Relaxed point defects in Cu3Sn (Pmmn)

Each is one defect in a periodic cell, named by the atoms that it adds and removes. Nearby atoms may have rearranged, and its site needn't be the most stable one. Unless it was free, the lattice is the bulk crystal's, which may come from another functional.

One interstitial O atom (Cu48OSn16), relaxed in r2SCAN with the lattice free:
65
Lattice="-8.6166 -5.4866 0 -8.6166 5.4866 0 0 5.4866 -9.6226" pbc="T T T"
Sn -11.89 4.136 -8.875
Sn -7.47 4.136 -8.875
Sn -3.274 4.108 -8.875
Sn -7.47 9.595 -8.875
Cu -11.849 6.865 -8.692
Cu -7.512 6.865 -8.692
Cu -7.553 1.379 -8.614
Cu -3.191 6.865 -8.614
Cu -9.68 -0.167 -8.102
Cu -9.68 2.924 -8.102
Cu -13.979 2.707 -7.951
Cu -5.381 2.707 -7.951
Cu -13.998 5.537 -7.951
Cu -5.362 5.537 -7.951
Cu -9.68 5.556 -8.005
Cu -9.68 8.174 -8.005
Cu -7.523 -0.078 -6.486
Cu -3.22 2.723 -6.494
Cu -11.838 2.836 -6.486
Cu -7.523 2.836 -6.486
Cu -3.221 5.408 -6.486
Cu -11.837 5.521 -6.494
Cu -7.524 5.521 -6.494
Cu -7.524 8.21 -6.494
Sn -9.68 1.379 -6.017
Cu -9.68 -1.384 -5.826
Cu -13.989 4.122 -5.799
Cu -9.68 4.142 -5.826
Cu -5.372 4.122 -5.799
Sn -13.947 1.379 -5.568
Sn -5.413 1.379 -5.568
Sn -9.68 6.865 -5.585
Sn -7.527 -1.382 -4.087
Sn -11.833 4.139 -4.087
Sn -7.527 4.139 -4.087
Sn -3.217 4.104 -4.087
O -9.68 1.379 -3.972
Cu -3.244 1.379 -3.878
Cu -7.5 6.865 -3.878
Cu -11.872 1.379 -3.746
Cu -7.489 1.379 -3.746
Cu -13.987 0.008 -3.171
Cu -5.373 0.008 -3.171
Cu -13.987 2.75 -3.171
Cu -5.373 2.75 -3.171
Cu -9.68 -2.824 -3.14
Cu -9.68 5.581 -3.14
Cu -9.68 -0.33 -2.982
Cu -9.68 3.087 -2.982
Cu -7.531 -2.723 -1.688
Cu -3.213 -0.007 -1.688
Cu -3.213 2.764 -1.688
Cu -7.531 5.48 -1.688
Cu -11.857 -0.032 -1.626
Cu -7.504 -0.032 -1.626
Cu -11.857 2.789 -1.626
Cu -7.504 2.789 -1.626
Cu -13.989 -1.365 -1.004
Cu -5.372 -1.365 -1.004
Cu -9.68 -1.405 -0.838
Sn -14.014 1.379 -0.767
Sn -9.68 1.379 -0.804
Sn -5.347 1.379 -0.767
Cu -9.68 4.162 -0.838
Sn -9.68 -4.108 -0.739
